Relaxed structures: amorphous In57Sn28Al15 oxide

A learned potential made each cell by melting and quenching, and DFT then relaxed it at 0 K.

A cell of the glass, with its volume free (Al6In22O64Sn11), relaxed in r2SCAN+rVV10:
103
Lattice="10.953 0 0 0 10.953 0 0 0 10.953" pbc="T T T"
O 0.833 9.83 0.036
O 5.021 6.946 0.113
O 2.577 1.508 0.529
O 2.658 7.958 0.665
O 5.538 1.726 0.932
In 9.56 6.851 0.865
Sn 4.185 0.262 1.078
In 1.601 3.521 1.149
Al 5.206 3.473 1.081
Sn 7.582 1.302 1.184
O 8.173 3.222 1.183
O 7.534 5.949 1.237
In 6.412 7.781 1.325
In 3.462 6.098 1.428
O 3.61 3.98 1.515
O 9.182 0.091 1.553
O 5.679 9.871 1.604
O 1.374 5.606 1.676
O 10.454 8.463 1.8
Sn 1.469 9.065 1.775
O 2.931 10.402 2.342
O 0.634 2.377 2.546
O 9.691 5.548 2.552
O 5.965 3.839 2.662
Sn 7.867 4.648 2.805
O 4.809 7.002 2.782
O 7.008 0.764 3.115
O 7.737 8.828 3.065
Sn 9.556 9.901 3.177
Al 6.426 10.053 3.19
In 1.958 1.025 3.438
O 0.584 10.302 3.363
In 0.442 6.207 3.519
O 1.872 8.055 3.526
O 3.857 1.893 3.593
O 8.347 3.082 4.035
Al 4.977 3.228 3.999
In 10.331 2.635 4.147
O 9.268 0.633 4.448
O 7.418 5.879 4.355
In 3.551 6.984 4.401
O 10.334 8.206 4.393
O 2.119 5.508 4.456
O 5.493 9.95 4.64
Al 7.588 1.577 4.691
Al 1.084 9.182 4.844
O 4.462 4.59 5.001
O 10.574 4.653 5.004
In 8.483 7.539 5.015
O 5.943 2.243 5.114
O 1.118 2.167 5.192
O 2.456 10.631 5.26
In 4.459 0.688 5.4
In 2.333 3.95 5.724
O 7.993 9.484 5.67
O 4.641 7.613 6.015
In 6.007 5.531 6.077
O 1.732 8.03 6.129
O 0.128 10.097 6.137
Sn 6.166 9.016 6.407
O 7.681 1.22 6.512
O 3.259 2.036 6.484
Sn 9.517 5.017 6.608
O 7.707 4.32 6.651
O 7.108 7.212 6.65
In 9.202 10.812 6.743
Sn 1.44 0.801 6.765
O 9.699 6.955 7.02
O 4.739 10.343 7.144
O 10.496 1.438 7.32
In 3.277 8.812 7.257
In 0.272 8.457 7.634
O 2.392 4.535 7.698
In 6.947 2.743 7.75
O 5.198 4.523 7.84
O 10.7 4.178 7.877
O 1.824 10.181 8.189
In 3.671 2.997 8.321
O 6.79 9.263 8.331
O 9.573 9.398 8.517
O 1.849 1.842 8.651
O 5.359 1.829 8.663
O 4.063 7.651 8.763
In 8.194 7.708 8.768
Sn 10.448 2.523 9.028
O 7.058 6.058 9.134
O 1.249 7.381 9.108
O 8.478 2.976 9.198
In 0.989 5.311 9.185
In 5.757 10.812 9.178
Sn 5.086 5.814 9.432
Sn 1.766 0.329 10.003
O 9.708 5.93 9.989
Al 2.801 7.431 9.97
O 10.675 0.89 10.088
O 3.033 5.616 10.137
O 3.895 10.537 10.176
O 7.515 0.33 10.383
O 0.511 3.662 10.367
In 7.958 4.62 10.416
O 5.769 4.191 10.56
In 9.472 10.145 10.58
O 8.248 8.358 10.911

A cell of the glass, with its volume free (Al6In22O64Sn11), relaxed in r2SCAN+rVV10:
103
Lattice="11.004 0 0 0 11.004 0 0 0 11.004" pbc="T T T"
O 8.433 5.763 0.022
O 8.327 1.507 0.125
In 1.35 10.357 0.083
O 2.992 5.013 0.197
In 7.688 10.254 0.164
O 2.585 1.335 0.409
O 6.399 4.268 0.41
In 9.64 7.6 0.513
O 10.625 0.345 0.637
In 1.795 6.837 0.631
O 3.563 7.964 0.924
O 10.961 3.571 0.994
O 0.551 8.555 1.047
Sn 6.529 2.283 1.143
In 4.725 5.072 1.538
Al 7.819 5.061 1.636
O 8.433 8.92 1.611
O 4.685 2.881 1.912
In 9.459 1.382 2.048
O 7.311 0.542 2.126
O 6.548 6.165 2.129
O 4.621 10.922 2.15
O 2.136 10.443 2.243
O 7.853 3.334 2.312
In 3.195 1.391 2.462
O 1.483 5.727 2.453
Sn 3.731 9.097 2.541
O 9.279 5.616 2.607
Sn 10.923 4.476 2.785
O 4.042 6.35 3.07
In 0.592 9.364 3.08
O 10.189 2.746 3.529
O 5.46 8.73 3.461
O 10.224 10.929 3.546
In 8.593 9.222 3.638
In 5.996 10.894 3.719
O 2.323 8.313 3.806
O 1.989 2.199 3.919
Sn 5.886 6.726 3.925
O 10.262 8.063 3.864
Sn 2.324 6.345 4.283
O 6.241 4.764 4.443
O 6.114 1.861 4.491
In 7.721 3.163 4.64
O 0.335 5.308 4.646
In 9.348 6.422 4.729
O 7.566 7.521 4.787
O 7.539 10.299 4.948
In 10.954 1.424 5.02
O 3.202 4.712 4.97
O 4.406 10.977 5.249
Al 2.593 3.134 5.271
O 8.835 4.636 5.616
O 8.993 1.644 5.774
O 4.996 6.774 5.799
Al 5.19 1.434 5.926
O 4.014 2.69 6.227
In 5.088 4.604 6.17
O 1.826 6.666 6.259
O 1.207 3.284 6.396
O 1.167 0.568 6.456
Sn 0.4 5.182 6.731
O 10.061 6.901 6.711
Sn 8.241 10.998 6.693
O 6.86 3.489 6.884
In 6.448 7.679 6.904
O 10.081 9.985 6.938
In 3.96 10.067 7.041
O 6.291 0.727 7.122
O 2.183 9.129 7.136
Al 8.282 4.571 7.334
O 7.764 9.106 7.431
Al 0.764 10.134 7.548
O 9.963 4.524 7.92
Al 1.805 7.525 7.894
In 1.843 1.895 7.987
O 7.578 6.2 7.982
Sn 9.507 8.312 8.04
O 3.67 0.789 8.15
O 5.033 8.661 8.109
O 5.074 4.999 8.355
O 1.437 5.604 8.429
O 8.468 0.751 8.566
In 6.876 2.138 8.591
O 0.415 8.436 8.611
O 0.792 0.152 9.055
O 2.925 3.221 9.216
O 7.967 3.872 9.164
Sn 3.279 5.185 9.155
O 2.986 7.22 9.305
O 0.239 2.801 9.494
Sn 6.757 5.429 9.727
In 10.04 1.14 9.792
O 8.908 8.804 9.943
In 10.063 4.545 10.007
Sn 4.526 8.395 10.079
O 3.081 9.831 10.105
In 4.204 0.559 10.15
O 5.754 1.849 10.318
O 5.464 6.677 10.52
O 5.736 9.952 10.606
O 0.026 6.208 10.785
In 1.743 3.151 10.976

A cell of the glass, with its volume free (Al6In22O62Sn10), relaxed in r2SCAN+rVV10:
100
Lattice="10.9185 0 0 0 10.9185 0 0 0 10.9185" pbc="T T T"
O 6.816 0.953 0.347
In 5.066 3.222 0.251
O 3.381 4.284 0.343
O 1.488 8.088 0.307
Al 0.219 1.153 0.401
In 2.951 6.293 0.617
O 10.493 10.329 0.563
O 9.43 1.683 0.752
In 8.494 10.571 0.928
In 10.859 6.583 0.969
O 1.765 0.346 1.131
O 6.959 3.248 1.288
O 0.919 2.675 1.35
Al 4.297 9.102 1.597
O 7.775 8.573 1.739
O 4.451 7.336 1.811
Sn 0.927 9.474 1.764
O 9.441 5.36 1.994
O 4.374 2.436 2.183
O 1.645 5.756 2.176
In 6.206 1.353 2.386
O 5.407 10.225 2.36
O 10.636 8.022 2.501
In 2.403 1.646 2.575
O 2.84 9.34 2.585
In 10.9 3.947 2.684
O 6.818 6.023 2.703
O 7.913 0.268 2.952
In 7.708 4.213 2.957
Al 5.283 6.625 3.228
In 8.832 7.053 3.161
Sn 6.912 9.483 3.499
O 0.687 10.421 3.662
O 9.275 3.196 3.835
O 4.199 5.331 3.826
O 2.173 3.45 3.872
O 6.322 2.755 4.099
Sn 2.111 5.629 4.147
Sn 4.301 3.263 4.187
O 5.663 7.98 4.343
O 3.6 1.221 4.364
O 0.141 5.252 4.361
O 8.498 8.692 4.41
Sn 2.366 9.563 4.535
O 2.1 7.599 4.661
O 8.329 5.997 4.966
In 10.146 9.823 5.188
O 6.355 10.467 5.17
In 9.546 4.426 5.616
In 7.388 1.387 5.658
O 3.893 9.912 5.714
Al 4.126 0.729 6.016
O 3.83 3.465 6.075
O 2.084 5.5 6.203
O 10.059 7.915 6.225
O 1.181 9.664 6.175
Al 8.473 7.195 6.283
Sn 5.579 8.88 6.301
O 8.938 0.09 6.369
O 8.407 2.932 6.581
In 1.787 3.135 6.643
In 1.113 7.475 6.57
O 5.6 1.422 6.731
O 0.366 1.528 6.817
O 7.401 8.401 7.016
O 4.251 7.567 7.126
O 2.971 1.223 7.242
O 10.829 4.109 7.291
O 5.461 4.807 7.588
O 8.475 5.924 7.602
In 3.555 5.618 7.663
Sn 9.82 2.315 7.916
In 1.428 0.043 8.022
In 4.717 2.773 8.024
O 5.198 9.843 8.128
In 8.678 9.991 8.203
O 2.778 3.777 8.46
O 0.746 6.955 8.472
O 10.677 9.77 8.678
Sn 6.852 5.476 8.804
O 8.456 1.163 8.916
O 2.252 9.198 8.887
In 10.101 5.6 9.027
Sn 4.124 8.357 9.069
O 9.417 3.577 9.441
O 6.023 7.217 9.49
Al 0.624 8.414 9.529
O 0.723 1.645 9.647
O 6.495 3.513 9.56
O 3.386 6.582 9.555
O 4.486 1.69 9.842
In 5.695 10.883 9.845
O 7.637 9.669 10.001
In 1.726 3.445 10.253
O 8.119 5.673 10.331
O 9.931 7.629 10.276
Sn 8.068 2.553 10.51
O 0.628 5.152 10.542
In 7.737 7.678 10.711
O 4.485 9.404 10.802

A cell of the glass, with its volume free (Al5In21O61Sn11), relaxed in r2SCAN+rVV10:
98
Lattice="10.6809 0 0 0 10.6809 0 0 0 10.6809" pbc="T T T"
O 7.159 5.501 0.047
In 6.981 7.543 0.058
O 9.518 2.555 0.292
Al 2.094 0.138 0.437
O 6.433 2.864 0.429
In 9.731 9.476 0.462
O 5.496 8.797 0.816
Al 0.459 2.077 1.023
In 4.447 2.15 0.952
O 0.369 8.008 1.056
O 8.177 0.074 1.242
O 3.052 6.304 1.248
O 0.391 0.274 1.432
In 9.934 6.239 1.452
O 2.743 9.548 1.625
O 8.372 7.7 1.705
O 2.465 1.81 1.765
In 7.036 4.425 1.801
Sn 1.919 7.825 2.268
O 4.942 3.841 2.444
O 5.371 1.009 2.505
O 0.344 3.074 2.454
In 4.639 9.665 2.558
O 8.861 4.96 2.667
Sn 4.286 5.727 2.78
O 0.84 6.165 2.833
O 6.24 6.248 2.897
O 7.541 2.688 3.001
In 7.792 0.276 3.237
O 3.587 7.472 3.503
In 0.331 10.525 3.541
Sn 7.752 7.655 3.602
O 6.477 9.191 3.632
In 2.157 2.651 3.668
Sn 9.445 3.34 3.694
O 9.23 9.248 3.856
Sn 5.737 2.459 3.969
O 9.51 1.292 4.095
O 2.964 4.789 4.122
O 1.249 8.708 4.06
Al 1.28 5.444 4.306
O 4.075 9.93 4.618
O 1.493 1.026 4.743
O 0.457 3.987 4.815
O 6.665 0.931 4.948
O 3.949 2.334 4.925
O 8.798 6.62 4.92
O 5.92 4.161 5.17
O 8.605 3.433 5.542
In 3.004 7.797 5.542
In 10.381 8.253 5.573
O 1.161 6.479 5.705
Sn 5.901 9.762 5.65
In 2.98 0.364 6.037
Sn 4.144 4.148 6.106
O 5.056 7.961 6.068
O 7.581 8.794 6.146
In 9.185 1.507 6.236
In 7.935 5.247 6.255
O 10.144 10.364 6.738
O 2.431 3.436 6.802
O 3.702 5.966 6.813
O 1.974 9.095 6.808
In 0.704 4.52 6.938
O 4.878 0.046 7.123
O 7.718 0.486 7.262
O 9.817 7.935 7.507
O 10.404 2.527 7.701
O 9.627 5.356 7.71
O 6.572 5.635 7.684
In 6.133 1.592 7.784
O 4.821 3.173 7.84
O 2.379 1.01 7.885
Sn 5.153 7.085 7.857
Sn 8.395 9.335 7.937
In 0.393 0.584 8.453
Al 2.002 8.615 8.536
Sn 2.692 2.71 8.823
O 7.664 2.946 8.815
O 3.721 8.353 8.771
O 6.492 8.461 8.776
Al 10.107 6.815 8.892
O 1.256 7.06 8.944
O 1.414 4.291 9.054
In 9.61 3.802 9.256
O 9.191 0.052 9.448
In 5.98 4.323 9.406
O 4.71 6.033 9.524
O 6.288 0.626 9.631
O 1.336 9.777 9.719
In 4.92 9.771 9.698
O 8.92 8.043 9.751
In 2.687 5.75 9.914
O 1.298 1.725 10.169
O 3.785 3.618 10.241
O 10.026 5.589 10.234
O 3.686 0.589 10.415
Sn 7.855 1.478 10.471

A cell of the glass, with its volume free (Al6In22O62Sn10), relaxed in r2SCAN+rVV10:
100
Lattice="10.7882 0 0 0 10.7882 0 0 0 10.7882" pbc="T T T"
O 4.445 3.491 0.011
Al 10.708 2.608 0.084
In 3.56 5.448 0.175
O 6.823 1.966 0.255
O 1.846 10.021 0.395
In 7.976 3.875 0.662
O 9.297 5.824 0.675
O 10.537 8.6 0.915
O 4.728 9.106 0.993
Sn 8.525 7.68 1.105
O 1.271 2.065 1.21
In 0.124 0.049 1.461
O 3.735 1.274 1.485
O 9.868 3.482 1.528
O 7.854 9.522 1.757
O 6.808 6.884 1.905
Sn 3.228 10.061 1.915
In 5.626 2.085 2.047
O 0.945 5.762 2.088
O 3.87 5.469 2.184
O 6.673 3.851 2.283
Al 10.056 5.152 2.292
O 9.507 1.019 2.608
In 5.922 8.617 2.681
O 9.448 6.902 2.901
In 0.638 7.777 2.871
O 2.589 8.409 2.951
O 1.629 0.035 3.078
Al 2.381 5.387 3.063
In 2.246 2.053 3.248
In 5.845 5.543 3.171
O 4.569 10.088 3.445
O 6.686 0.913 3.505
Sn 8.341 10.492 3.534
O 10.131 9.186 3.858
O 2.121 3.947 3.973
O 9.758 4.497 3.951
O 4.255 2.07 4.13
In 9.744 2.451 4.104
O 5.009 7.363 4.116
O 2.004 6.499 4.408
O 7.322 8.944 4.353
Sn 8.786 7.609 4.72
O 7.552 5.988 4.825
O 0.828 1.775 4.921
O 5.072 4.678 4.866
Sn 5.258 0.392 4.965
Sn 3.312 8.039 4.983
O 9.242 0.506 5.204
In 0.565 10.466 5.178
O 8.24 2.978 5.59
Al 8.892 4.799 5.589
O 10.133 6.418 5.699
In 1.222 5.175 5.815
Sn 4.182 3.293 5.901
O 1.349 8.643 5.908
O 4.113 9.728 6.003
O 6.884 0.205 6.159
In 5.879 5.938 6.36
Al 8.208 1.395 6.48
O 3.863 6.796 6.485
O 9.113 8.649 6.475
O 4.5 1.418 6.599
O 10.421 4.045 6.614
O 2.453 3.718 6.747
In 0.93 2.374 7.084
O 7.965 5.154 7.149
O 1.647 0.359 7.209
Sn 10.709 7.716 7.311
In 7.318 9.375 7.411
O 9.775 1.582 7.496
O 5.164 4.139 7.457
O 6.452 7.514 7.639
O 1.304 6.258 7.715
Sn 3.613 10.759 7.786
In 8.785 3.517 8.123
O 7.358 1.953 8.181
In 3.078 7.14 8.331
In 10.681 0.176 8.798
O 9.749 6.759 8.838
O 0.596 8.99 8.818
O 8.776 10.067 8.752
In 7.699 6.354 8.909
O 3.476 9.106 8.881
O 5.99 10.243 8.888
In 5.656 2.954 9.1
O 3.943 1.43 9.175
O 1.096 1.939 9.4
O 4.625 6.564 9.63
O 7.185 4.454 9.655
O 9.954 3.782 9.764
In 7.642 0.489 9.908
In 0.321 5.559 9.882
In 5.37 8.536 9.904
O 7.417 7.926 10.239
O 1.909 4.25 10.432
O 1.87 7.017 10.355
Al 1.106 8.583 10.449
Sn 2.781 2.31 10.56
O 9.816 0.994 10.66

A cell of the glass, with its volume free (Al5In21O61Sn11), relaxed in r2SCAN+rVV10:
98
Lattice="10.7812 0 0 0 10.7812 0 0 0 10.7812" pbc="T T T"
O 2.251 1.8 0.236
In 5.436 2.308 0.274
Sn 7.972 5.62 0.276
In 5.12 8.354 0.302
O 3.216 9.64 0.287
O 6.722 9.793 0.331
In 8.762 2.281 0.377
O 2.982 4.57 0.574
In 1.117 5.456 0.565
O 5.224 6.379 0.792
O 9.878 5.829 0.94
In 8.633 8.643 1.133
O 1.588 7.396 1.239
O 7.736 3.99 1.313
Sn 2.706 0.462 1.59
O 4.677 0.787 1.558
O 7.085 1.591 1.666
O 1.013 10.124 1.67
O 4.97 3.674 1.769
O 10.113 2.025 2.001
O 7.625 6.895 1.973
Al 3.287 4.073 2.265
Sn 6.309 10.613 2.331
O 5.235 8.756 2.396
O 1.433 4.778 2.55
O 8.238 10.066 2.647
O 2.568 2.431 2.861
In 5.576 6.587 2.936
O 10.006 8.115 2.863
In 9.319 6.122 3.037
Sn 1.145 8.583 2.967
In 6.605 3.342 3.07
Sn 0.434 3.207 3.24
O 3.821 5.307 3.477
O 3.108 10.736 3.523
In 9.263 0.791 3.718
O 2.74 7.723 3.782
O 9.704 4.341 3.961
O 6.601 5.204 4.108
Al 3.508 1.59 4.161
O 7.857 2.18 4.258
O 5.044 2.367 4.336
In 4.165 9.141 4.383
O 5.894 10.559 4.384
O 0.162 1.751 4.583
Sn 2.266 5.873 4.623
O 0.744 9.535 4.759
O 0.411 6.587 4.927
O 5.743 7.736 4.909
O 1.599 3.954 4.967
O 8.624 6.805 4.965
In 9.85 8.453 5.333
O 8.715 10.37 5.576
In 6.512 1.719 5.704
O 2.817 1.388 5.782
In 9.832 5.201 5.942
Sn 6.822 6.222 5.914
In 6.805 9.412 5.926
Sn 1.144 2.523 6.236
O 3.499 9.194 6.393
O 2.846 5.993 6.51
O 7.865 4.722 6.741
In 1.546 9.825 6.834
O 7.551 7.858 7.019
O 5.834 0.149 7.143
O 0.414 0.904 7.132
O 5.306 2.99 7.143
O 8.064 1.873 7.182
O 10.541 3.65 7.211
O 5.402 6.071 7.295
O 10.352 9.167 7.347
In 3.999 1.398 7.525
Sn 9.342 0.403 7.563
In 3.942 4.594 7.686
In 3.847 7.526 7.693
O 2.425 2.986 7.933
O 10.088 6.172 8.033
In 7.092 3.463 8.282
O 2.357 0.414 8.547
In 9.016 7.907 8.584
O 8.148 9.97 8.584
Al 10.149 4.56 8.699
O 2.277 8.718 8.754
O 4.966 9.028 9.055
O 3.545 6.064 9.227
Sn 6.436 10.665 9.198
Sn 1.209 2.066 9.408
Al 3.461 10.057 9.367
O 4.641 0.783 9.528
O 10.08 1.398 9.527
O 8.613 4.222 9.575
O 5.383 4.025 9.702
O 7.123 1.765 9.772
O 0.557 3.989 9.869
O 7.625 7.26 10.061
O 9.966 8.744 10.342
Al 4.367 5.234 10.544
In 1.193 8.789 10.572
